Relaxed structures from a DFT study of these cases:
- an O vacancy with added 2 F near the interface of amorphous HfO2 on amorphous InGa3Zn2O8
- an O vacancy near the interface of amorphous HfO2 on amorphous InGa3Zn2O8

They can include metastable forms and reference structures, such as a clean host or a free molecule. Learned potentials proposed many of the starting structures, and made any amorphous part.

A periodic cell (F2Ga30Hf40In10O159Zn20), relaxed in r2SCAN:
261
Lattice="11 0 0 0 11 0 0 0 25.96" pbc="T T T"
Ga 0.894 4.806 0.192
O 0.632 1.293 0.351
Ga 1.821 9.316 0.542
O 4.282 10.97 0.645
O 4.524 5.713 0.742
O 0.587 7.977 0.781
O 10.28 5.796 0.942
O 3.471 8.437 0.9
Zn 4.759 1.87 0.98
In 9.711 2.434 1.064
O 7.684 9.935 1.323
Zn 7.271 0.837 1.703
O 1.838 5.475 1.687
O 7.183 5.851 1.699
Zn 7.081 7.949 1.786
In 9.771 9.809 1.82
O 1.019 10.329 1.917
Ga 1.385 1.279 2.102
O 6.208 2.615 2.133
Zn 5.697 4.568 2.079
Ga 4.492 9.765 2.084
O 3.144 2.007 2.168
Ga 0.505 6.747 2.262
O 9.048 7.764 2.325
O 9.321 0.859 2.45
O 0.57 3.019 2.353
O 8.882 3.71 2.549
Ga 8.89 5.597 2.531
In 3.46 6.756 2.457
Zn 2.636 3.818 2.706
O 5.22 8.074 2.857
O 5.751 0.057 2.965
O 1.694 7.849 3.144
O 4.225 4.902 3.388
O 3.329 10.159 3.469
Zn 7.527 2.866 3.627
O 10.58 5.782 3.557
Zn 4.034 1.005 3.707
Ga 1.487 9.661 3.714
Ga 0.144 4.048 3.86
O 1.145 0.76 4.034
O 10.262 9.653 3.978
O 8.154 6.056 4.285
In 10.05 0.806 4.484
In 9.028 7.959 4.483
Ga 6.722 10.67 4.459
O 1.874 4.234 4.561
Ga 5.416 7.918 4.714
O 7.076 8.907 4.686
O 7.979 1.014 4.911
O 3.421 6.903 4.877
O 10.206 2.97 5.017
O 6.568 3.577 5.093
Ga 3.421 5.059 5.166
O 3.659 1.993 5.254
Ga 7.166 5.214 5.541
O 1.562 9.334 5.568
O 5.857 6.472 5.712
O 5.821 0.272 5.945
In 1.847 1.325 5.98
Ga 2.697 8.04 6.104
Zn 5.009 2.954 6.179
O 4.51 8.726 6.322
O 10.76 0.37 6.53
O 9.663 7.947 6.463
Ga 7.401 1.168 6.742
Zn 10.957 9.361 6.654
Ga 10.367 3.438 6.786
O 4.032 4.58 6.852
Ga 4.655 10.433 7.067
O 0.989 2.708 7.291
O 7.849 5.239 7.28
O 10.436 5.192 7.263
O 2.942 0.065 7.36
Zn 5.547 7.227 7.414
O 6.255 2.362 7.566
O 9.024 2.358 7.57
Ga 9.02 6.667 7.621
O 1.925 7.496 7.681
O 8.246 10.81 7.757
Ga 9.876 0.654 8.2
Zn 0.82 5.93 8.245
O 7.297 7.706 8.227
O 0.273 9.914 8.648
O 5.683 10.485 8.575
In 7.609 3.656 8.683
Ga 4.125 4.702 8.827
Ga 7.328 9.495 8.813
O 4.438 6.703 8.904
Ga 2.1 10.406 8.871
Zn 1.7 2.69 8.995
O 3.695 2.884 9.08
Zn 5.386 1.561 9.159
O 10.084 6.95 9.218
Ga 2.725 7.451 9.42
O 3.358 9.232 9.531
O 5.943 4.691 9.572
O 2.228 5.544 9.559
O 1.888 0.823 9.984
O 9.865 1.096 10.043
Ga 10.59 8.756 9.991
O 7.08 2.113 10.094
O 8.822 9.453 10.096
In 6.256 6.712 10.169
O 8.716 4.242 10.473
O 6.282 8.912 10.457
O 1.214 7.928 10.57
O 1.088 3.222 10.727
Ga 9.43 5.939 10.711
Ga 4.722 9.955 10.665
O 4.728 0.769 10.773
Ga 8.247 1.024 10.985
Zn 0.44 0.49 11.158
In 3.26 2.133 11.193
O 8.071 7.006 11.188
O 3.597 4.21 11.411
Ga 1.822 4.903 11.397
Zn 7.111 3.5 11.607
Ga 7.805 8.948 11.636
O 10.822 5.311 11.723
O 10.95 9.659 11.837
O 5.132 6.687 11.915
In 10.255 3.146 11.966
O 7.518 10.827 12.158
O 4.294 9.443 12.37
O 8.388 2.199 12.489
Ga 4.748 5.051 12.524
Ga 1.033 8.127 12.49
O 2.002 6.459 12.732
O 0.079 1.351 12.864
O 2.823 1.251 13.029
O 5.957 3.791 13.063
Zn 5.529 8.166 13.149
O 1.535 4.005 13.151
O 7.41 8.477 13.336
O 10.544 7.455 13.48
Zn 10.314 10.476 13.457
Zn 3.278 10.417 13.589
Hf 0.176 5.52 13.832
F 8.708 5.521 13.771
O 2.044 8.7 14.041
Hf 7.3 0.818 14.074
Hf 1.547 2.31 14.114
O 10.309 3.695 14.169
O 4.13 5.286 14.272
Zn 8.77 7.569 14.28
Hf 3.094 6.98 14.617
O 8.823 10.752 14.669
O 5.577 1.813 14.896
O 4.868 7.916 14.951
O 0.257 10.515 15.127
Hf 5.122 3.761 15.177
O 8.359 2.138 15.334
O 1.548 5.786 15.281
O 6.177 10.442 15.255
O 3.057 2.978 15.478
Hf 8.698 4.13 15.473
O 3.088 10.705 15.488
O 6.842 4.888 15.597
F 10.059 5.837 15.753
O 0.69 1.869 15.905
Hf 9.928 0.846 16.076
O 8.044 7.793 16.07
Hf 1.504 9.417 16.154
Hf 4.732 0.511 16.316
Hf 6.219 8.67 16.351
O 2.679 7.613 16.587
O 10.991 8.004 16.776
O 0.196 4.065 17.071
Hf 1.931 2.951 17.232
O 5.222 3.87 17.179
Hf 0.861 6.172 17.165
O 8.517 4.309 17.457
O 4.813 9.71 17.55
O 9.977 10.37 17.506
O 5.489 7.122 17.559
O 6.089 1.112 17.708
Hf 9.13 8.404 17.745
O 3.539 1.666 17.846
Hf 6.78 5.496 17.773
O 9.566 1.831 17.852
O 2.109 9.999 17.936
O 7.399 9.52 17.965
O 2.331 4.848 18.061
Hf 3.685 8.048 18.404
O 8.206 6.757 18.642
O 1.075 1.701 18.679
Hf 10.094 3.637 18.753
Hf 5.293 2.716 18.86
O 10.776 5.739 18.873
O 1.696 7.444 18.99
Hf 10.179 0.436 19.224
Hf 2.7 0.406 19.349
Hf 6.574 10.922 19.312
O 6.112 4.652 19.442
O 10.132 8.344 19.548
O 3.899 6.452 19.709
O 6.996 2.022 19.849
O 4.69 0.872 20.008
Hf 1.834 5.572 19.967
O 3.424 9.374 20.035
O 8.824 4.465 20.095
O 8.479 10.753 20.135
O 0.807 10.692 20.211
O 0.754 3.874 20.27
O 4.167 3.382 20.434
Hf 9.457 6.404 20.388
O 9.864 2.074 20.46
Hf 0.924 8.689 20.519
O 6.226 9.704 20.973
O 2.392 1.536 21.149
Hf 4.792 5.259 21.164
Hf 7.722 3.21 21.285
O 0.424 6.711 21.275
O 8.106 7.616 21.321
Hf 0.589 2.28 21.495
O 2.707 5.533 21.772
Hf 8.188 9.557 21.83
Hf 4.425 8.978 21.851
Hf 4.24 1.952 22.011
O 6.675 4.833 21.976
O 5.352 7.118 22.028
O 10.326 9.39 21.956
O 2.324 8.378 22.092
O 9.151 5.559 22.374
O 6.261 2.094 22.491
O 4.248 10.897 22.509
O 4.282 3.919 22.901
Hf 7.276 6.6 22.922
O 8.726 2.756 22.982
O 0.493 3.445 23.106
Hf 1.667 6.72 23.077
O 0.454 0.898 23.209
O 7.289 8.632 23.509
O 8.727 10.708 23.497
Hf 10.721 10.116 23.758
Hf 9.663 4.356 23.891
O 3.191 1.662 24.01
O 0.37 8.157 23.969
O 4.302 8.864 24.006
Hf 7.114 2.151 24.395
O 3.138 6.319 24.404
O 0.347 5.745 24.506
O 5.833 5.908 24.475
Hf 3.939 10.805 24.541
Hf 1.284 2.146 24.641
O 6.083 0.251 24.662
O 8.561 6.415 24.663
Hf 4.167 4.439 24.776
O 1.921 10.243 24.932
O 8.062 3.846 25.116
Hf 7.525 9.924 25.147
O 5.436 2.955 25.393
Hf 10.22 7.311 25.387
Hf 4.67 7.408 25.359
O 10.704 3.46 25.517
O 2.355 3.781 25.468
O 9.632 9.361 25.525
Zn 7.237 5.425 25.811
O 8.21 1.206 25.873
O 6.329 8.339 25.948

A periodic cell (F2Ga30Hf40In10O159Zn20, charge +2), relaxed in r2SCAN:
261
Lattice="11 0 0 0 11 0 0 0 25.96" pbc="T T T"
O 6.352 8.332 0.004
Ga 0.898 4.799 0.211
O 0.628 1.29 0.366
Ga 1.827 9.313 0.557
O 4.539 5.705 0.746
O 4.3 10.97 0.656
O 0.562 8 0.819
O 3.48 8.434 0.904
Zn 4.758 1.874 0.989
O 10.287 5.799 0.962
In 9.714 2.43 1.079
O 7.674 9.931 1.334
Zn 7.261 0.829 1.72
O 1.854 5.477 1.696
O 7.195 5.851 1.702
Zn 7.092 7.939 1.787
In 9.796 9.798 1.824
O 1.043 10.337 1.933
Ga 1.392 1.285 2.114
Zn 5.707 4.567 2.089
Ga 4.505 9.765 2.094
O 3.152 2.014 2.181
O 6.215 2.611 2.151
Ga 0.53 6.744 2.28
O 9.014 7.773 2.333
O 0.573 3.026 2.366
O 9.311 0.842 2.452
Ga 8.902 5.592 2.544
In 3.48 6.758 2.465
O 8.873 3.705 2.558
Zn 2.652 3.825 2.722
O 5.239 8.077 2.86
O 5.774 0.064 2.979
O 1.719 7.852 3.153
O 4.244 4.907 3.403
O 3.353 10.162 3.486
O 10.588 5.788 3.568
Zn 4.045 1.011 3.715
Zn 7.537 2.855 3.656
Ga 1.508 9.664 3.723
Ga 0.163 4.056 3.88
O 1.15 0.762 4.043
O 10.269 9.642 3.978
O 8.16 6.05 4.293
In 10.054 0.799 4.487
In 9.022 7.962 4.498
Ga 6.727 10.672 4.489
O 1.894 4.246 4.574
Ga 5.417 7.918 4.724
O 7.074 8.909 4.711
O 7.984 1.023 4.92
O 3.44 6.92 4.888
O 10.216 2.97 5.024
O 6.591 3.56 5.14
Ga 3.44 5.077 5.184
O 3.666 1.988 5.269
Ga 7.174 5.216 5.554
O 1.577 9.35 5.579
O 5.857 6.465 5.718
O 5.835 0.284 5.979
In 1.846 1.319 5.988
Ga 2.71 8.056 6.117
Zn 5.004 2.959 6.192
O 4.523 8.736 6.347
O 10.753 0.369 6.534
O 9.669 7.95 6.474
Zn 10.965 9.361 6.654
Ga 7.415 1.199 6.752
Ga 10.369 3.436 6.792
O 4.034 4.58 6.874
Ga 4.659 10.444 7.086
O 0.986 2.697 7.306
O 10.436 5.188 7.279
O 7.846 5.254 7.298
O 2.948 0.079 7.377
Zn 5.556 7.227 7.418
O 6.241 2.372 7.598
O 9.011 2.362 7.571
Ga 9.031 6.671 7.63
O 1.931 7.504 7.69
O 8.234 10.827 7.776
Ga 9.878 0.651 8.206
Zn 0.836 5.928 8.233
O 7.298 7.716 8.238
O 5.663 10.512 8.626
In 7.62 3.674 8.694
O 0.276 9.926 8.656
Ga 4.132 4.712 8.848
Ga 7.34 9.502 8.818
O 4.449 6.708 8.917
Ga 2.101 10.413 8.879
Zn 1.706 2.684 9.003
O 3.715 2.878 9.105
Zn 5.387 1.594 9.181
O 10.087 6.954 9.229
Ga 2.733 7.456 9.425
O 3.36 9.239 9.545
O 5.954 4.692 9.609
O 2.239 5.546 9.561
O 1.903 0.827 10
O 9.868 1.113 10.047
Ga 10.602 8.755 9.987
O 7.077 2.114 10.104
O 8.838 9.458 10.096
In 6.264 6.722 10.174
O 8.725 4.242 10.489
O 6.3 8.917 10.465
O 1.221 7.934 10.578
Ga 4.752 9.979 10.615
O 1.115 3.228 10.739
Ga 9.438 5.945 10.718
O 4.746 0.802 10.796
Ga 8.256 1.023 10.991
Zn 0.442 0.491 11.155
In 3.245 2.157 11.219
O 8.078 7.009 11.208
O 3.608 4.236 11.417
Ga 1.829 4.921 11.402
Zn 7.103 3.511 11.613
Ga 7.831 8.951 11.631
O 10.83 5.316 11.731
O 10.951 9.668 11.85
O 5.119 6.727 11.921
In 10.251 3.155 11.955
O 7.543 10.818 12.167
O 4.351 9.526 12.366
O 8.377 2.203 12.493
Ga 4.753 5.08 12.535
Ga 1.032 8.143 12.494
O 2.004 6.474 12.744
O 0.076 1.371 12.855
O 2.815 1.259 13.044
O 5.962 3.82 13.073
Zn 5.531 8.203 13.133
O 1.548 4.019 13.165
O 7.41 8.475 13.337
O 10.553 7.468 13.499
Zn 10.326 10.506 13.463
Zn 3.279 10.438 13.592
Hf 0.179 5.529 13.842
F 8.715 5.55 13.785
O 2.061 8.73 14.029
Hf 7.307 0.82 14.078
Hf 1.527 2.326 14.12
O 10.307 3.703 14.169
O 4.127 5.296 14.282
Zn 8.79 7.594 14.301
Hf 3.092 6.988 14.612
O 8.833 10.747 14.678
O 5.587 1.816 14.895
O 4.869 7.936 14.929
O 0.292 10.594 15.133
Hf 5.114 3.761 15.181
O 8.358 2.142 15.338
O 1.551 5.801 15.294
O 6.192 10.441 15.256
O 3.058 2.967 15.481
Hf 8.677 4.143 15.457
O 3.098 10.722 15.491
O 6.828 4.898 15.606
F 10.077 5.819 15.776
O 0.664 1.921 15.928
Hf 9.91 0.859 16.093
O 8.048 7.796 16.077
Hf 1.522 9.448 16.154
Hf 4.755 0.513 16.325
Hf 6.217 8.667 16.351
O 2.673 7.63 16.584
O 10.99 8.039 16.76
O 0.264 4.064 17.121
Hf 1.974 2.931 17.248
O 5.217 3.859 17.185
Hf 0.876 6.241 17.167
O 8.542 4.313 17.44
O 4.805 9.701 17.53
O 9.968 10.38 17.512
O 5.484 7.116 17.556
O 6.108 1.104 17.719
Hf 6.785 5.498 17.776
Hf 9.119 8.415 17.756
O 3.564 1.654 17.859
O 9.577 1.844 17.869
O 2.127 9.993 17.94
O 7.391 9.515 17.977
O 2.335 4.853 18.064
Hf 3.688 8.056 18.401
O 8.204 6.757 18.647
O 1.099 1.673 18.671
Hf 10.094 3.631 18.781
Hf 5.312 2.71 18.872
O 10.782 5.738 18.857
O 1.696 7.445 18.987
Hf 10.2 0.435 19.234
Hf 6.593 10.927 19.337
Hf 2.719 0.396 19.366
O 6.117 4.653 19.443
O 10.136 8.335 19.552
O 3.884 6.413 19.692
O 7.014 2.021 19.864
O 4.707 0.866 20.022
Hf 1.831 5.573 19.984
O 3.451 9.358 20.038
O 8.819 4.465 20.092
O 8.501 10.747 20.145
O 0.822 10.681 20.218
O 0.764 3.865 20.264
O 4.177 3.372 20.44
Hf 9.455 6.403 20.39
O 9.881 2.075 20.469
Hf 0.92 8.685 20.54
O 6.243 9.708 20.994
O 2.399 1.535 21.154
Hf 4.797 5.241 21.177
Hf 7.733 3.206 21.309
O 0.427 6.698 21.278
O 8.116 7.612 21.33
Hf 0.6 2.279 21.518
O 2.716 5.536 21.781
Hf 8.203 9.553 21.84
Hf 4.439 8.979 21.864
Hf 4.244 1.946 22.024
O 6.677 4.824 21.984
O 5.355 7.111 22.016
O 10.344 9.379 21.97
O 2.329 8.372 22.097
O 9.149 5.54 22.371
O 6.267 2.097 22.503
O 4.248 10.895 22.52
O 4.286 3.918 22.909
Hf 7.283 6.59 22.925
O 8.733 2.747 23.003
O 0.503 3.449 23.119
Hf 1.673 6.718 23.095
O 0.461 0.897 23.22
O 7.296 8.623 23.518
O 8.739 10.703 23.506
Hf 10.738 10.111 23.775
Hf 9.667 4.354 23.909
O 3.196 1.661 24.023
O 0.384 8.154 23.992
O 4.319 8.861 24.016
Hf 7.111 2.144 24.406
O 3.146 6.319 24.417
O 0.354 5.744 24.525
O 5.842 5.91 24.477
Hf 3.94 10.803 24.553
O 6.088 0.246 24.66
Hf 1.288 2.144 24.658
O 8.574 6.395 24.664
Hf 4.167 4.433 24.79
O 1.924 10.24 24.945
O 8.071 3.829 25.142
Hf 7.532 9.923 25.14
O 5.44 2.953 25.404
Hf 10.223 7.304 25.402
Hf 4.676 7.403 25.366
O 10.707 3.457 25.531
O 2.36 3.778 25.483
O 9.63 9.359 25.537
Zn 7.239 5.413 25.814
O 8.192 1.184 25.903

A periodic cell (F2Ga30Hf40In10O159Zn20, charge +2), relaxed in HSE06:
261
Lattice="11 0 0 0 11 0 0 0 25.96" pbc="T T T"
Ga 0.873 4.854 0.197
O 0.642 1.329 0.367
Ga 1.824 9.335 0.573
O 4.302 10.987 0.649
O 4.539 5.734 0.7
O 0.624 7.967 0.768
O 10.267 5.831 0.937
O 3.484 8.467 0.905
Zn 4.758 1.893 1.009
In 9.74 2.447 1.102
O 7.686 9.974 1.316
Zn 7.279 0.868 1.716
O 1.837 5.495 1.683
O 7.194 5.871 1.697
Zn 7.086 7.974 1.814
In 9.754 9.84 1.867
O 0.995 10.341 1.929
Ga 1.383 1.283 2.135
O 6.218 2.621 2.14
Zn 5.728 4.583 2.112
Ga 4.497 9.787 2.106
O 3.135 2.019 2.179
Ga 0.509 6.762 2.271
O 9.055 7.801 2.334
O 0.568 3.017 2.382
O 9.325 0.877 2.478
O 8.874 3.72 2.543
Ga 8.889 5.598 2.548
In 3.457 6.774 2.463
Zn 2.628 3.835 2.707
O 5.209 8.083 2.864
O 5.749 0.061 2.986
O 1.703 7.864 3.135
O 4.225 4.928 3.363
O 10.583 5.778 3.542
O 3.309 10.181 3.455
Zn 7.549 2.86 3.648
Zn 4.024 1.014 3.719
Ga 1.484 9.666 3.731
Ga 0.157 4.056 3.886
O 10.254 9.661 4.001
O 1.142 0.752 4.065
O 8.165 6.062 4.294
In 10.056 0.805 4.516
In 9.022 7.967 4.497
Ga 6.72 10.664 4.474
O 1.889 4.262 4.556
Ga 5.421 7.898 4.721
O 7.073 8.9 4.666
O 7.985 0.994 4.935
O 3.438 6.905 4.875
O 10.212 2.969 5.026
O 6.57 3.589 5.087
Ga 3.439 5.066 5.162
O 3.66 1.977 5.28
Ga 7.185 5.211 5.554
O 1.568 9.306 5.577
O 5.873 6.461 5.721
O 5.834 0.246 5.972
In 1.867 1.29 6.006
Ga 2.715 8.03 6.114
Zn 5.032 2.935 6.178
O 4.526 8.703 6.329
O 9.67 7.919 6.463
O 10.761 0.349 6.558
Zn 10.962 9.34 6.664
Ga 7.402 1.136 6.76
Ga 10.382 3.414 6.797
O 4.047 4.564 6.844
Ga 4.68 10.395 7.088
O 1.002 2.678 7.289
O 7.877 5.202 7.29
O 10.466 5.163 7.272
O 2.969 0.026 7.369
Zn 5.582 7.221 7.428
O 6.272 2.34 7.58
O 9.034 2.348 7.587
Ga 9.055 6.626 7.618
O 1.98 7.445 7.692
O 8.245 10.789 7.784
Ga 9.861 0.654 8.197
Zn 0.868 5.898 8.231
O 7.331 7.659 8.244
O 5.702 10.414 8.601
In 7.622 3.631 8.702
O 0.326 9.843 8.656
Ga 4.159 4.686 8.793
Ga 7.372 9.438 8.828
O 4.48 6.672 8.924
Ga 2.127 10.369 8.875
Zn 1.716 2.67 8.996
O 3.713 2.884 9.124
Zn 5.413 1.523 9.169
O 10.11 6.904 9.218
Ga 2.761 7.411 9.433
O 5.958 4.654 9.604
O 2.281 5.499 9.576
O 3.365 9.193 9.564
O 1.883 0.802 9.956
O 9.853 1.046 10.034
Ga 10.634 8.693 9.97
O 7.09 2.095 10.11
O 8.878 9.374 10.1
In 6.282 6.663 10.201
O 8.744 4.211 10.512
O 6.342 8.853 10.473
O 1.232 7.863 10.604
Ga 4.775 9.892 10.648
O 1.036 3.189 10.717
Ga 9.475 5.912 10.71
O 4.759 0.709 10.78
Ga 8.253 0.994 10.989
Zn 0.431 0.452 11.131
In 3.269 2.043 11.165
O 8.102 6.944 11.222
Ga 1.789 4.824 11.363
Zn 7.047 3.435 11.642
O 3.506 4.082 11.583
Ga 7.87 8.885 11.642
O 10.902 5.337 11.711
In 10.191 3.173 11.923
O 5.158 6.592 11.947
O 10.99 9.615 11.895
O 7.619 10.758 12.166
O 4.385 9.322 12.349
O 8.309 2.141 12.511
Ga 1.008 8.05 12.5
Ga 4.708 4.99 12.575
O 10.925 1.365 12.797
O 2.031 6.376 12.803
O 2.686 0.993 12.853
O 5.934 3.769 13.146
Zn 5.622 8.069 13.155
O 1.375 3.793 13.273
O 7.478 8.486 13.369
O 10.535 7.34 13.513
Zn 3.323 10.291 13.499
Zn 10.358 10.487 13.476
O 9.858 4.037 13.889
Hf 0.276 5.458 13.866
Hf 7.4 0.767 14.055
Hf 1.478 2.009 14.052
O 2 8.662 14.058
F 7.949 5.724 14.198
O 4.077 5.206 14.336
Zn 8.785 7.554 14.35
Hf 3.106 6.954 14.627
O 8.954 10.767 14.748
O 5.698 1.746 14.88
O 4.902 7.837 14.966
O 0.518 10.934 15.068
Hf 4.981 3.621 15.196
O 8.406 2.163 15.325
O 3.112 2.53 15.256
O 6.276 10.373 15.257
Hf 8.508 4.185 15.413
O 1.593 5.813 15.393
O 3.214 10.605 15.419
F 10.169 5.753 15.74
O 0.568 2.296 15.882
O 6.579 4.566 16.049
Hf 9.971 1.017 16.091
Hf 1.584 9.565 16.09
O 8.042 7.708 16.21
Hf 4.836 0.449 16.273
Hf 6.216 8.634 16.347
O 2.643 7.679 16.599
O 10.935 8.193 16.645
Hf 2.277 2.768 17.106
O 4.339 3.599 17.16
Hf 0.832 6.523 17.152
O 0.823 4.263 17.417
O 8.781 4.479 17.364
O 4.826 9.664 17.489
O 10.023 10.498 17.48
O 5.512 7.14 17.648
O 6.131 1.16 17.699
O 3.57 1.339 17.787
Hf 6.965 5.671 17.827
Hf 9.107 8.572 17.783
O 9.652 1.976 17.877
O 2.156 9.944 17.932
O 2.045 4.785 18.017
O 7.402 9.61 17.97
Hf 3.682 8.095 18.402
O 1.21 1.661 18.565
O 8.258 6.903 18.746
Hf 5.27 2.716 18.816
Hf 10.155 3.727 18.837
O 10.79 5.841 18.866
O 1.669 7.523 18.983
Hf 10.249 0.528 19.211
O 6.128 4.578 19.156
Hf 6.639 0.023 19.362
Hf 2.738 0.367 19.379
O 10.152 8.435 19.544
O 3.746 6.294 19.61
O 7.029 2.069 19.864
O 4.727 0.934 20.011
O 8.815 4.525 20.047
Hf 1.738 5.689 20.048
O 3.522 9.379 20.032
O 8.558 10.813 20.135
O 0.841 10.751 20.221
O 0.772 3.925 20.273
O 9.954 2.153 20.438
O 4.235 3.417 20.432
Hf 9.456 6.474 20.419
Hf 0.874 8.775 20.596
O 6.283 9.81 21.009
O 2.42 1.608 21.133
Hf 4.673 5.293 21.213
Hf 7.695 3.28 21.312
O 0.401 6.779 21.308
O 8.149 7.691 21.354
Hf 0.627 2.322 21.555
O 6.615 4.92 21.835
O 2.649 5.595 21.819
O 5.32 7.176 21.944
Hf 4.467 9.057 21.881
Hf 8.22 9.628 21.862
Hf 4.252 2.007 22.038
O 10.373 9.454 21.987
O 2.335 8.435 22.083
O 9.079 5.547 22.338
O 6.267 2.187 22.505
O 4.258 10.967 22.525
O 4.253 3.985 22.905
Hf 7.25 6.649 22.903
O 8.728 2.803 22.971
O 0.5 3.499 23.128
O 0.475 0.95 23.225
Hf 1.676 6.81 23.154
O 7.275 8.679 23.494
O 8.76 10.734 23.53
Hf 10.755 10.168 23.822
Hf 9.649 4.407 23.905
O 3.187 1.706 24.028
O 0.367 8.21 23.996
O 4.316 8.916 24.012
Hf 7.115 2.199 24.424
O 5.831 5.969 24.426
O 3.144 6.383 24.423
O 0.331 5.796 24.505
O 8.573 6.457 24.617
Hf 3.938 10.854 24.569
O 6.098 0.291 24.666
Hf 1.286 2.207 24.678
Hf 4.167 4.488 24.816
O 1.922 10.268 24.957
O 8.028 3.919 25.074
Hf 7.531 9.959 25.163
O 5.42 2.993 25.398
Hf 10.207 7.353 25.418
Hf 4.684 7.461 25.382
O 10.686 3.498 25.53
O 2.345 3.841 25.468
O 9.645 9.396 25.552
Zn 7.236 5.507 25.797
O 8.223 1.274 25.886
O 6.364 8.349 25.95
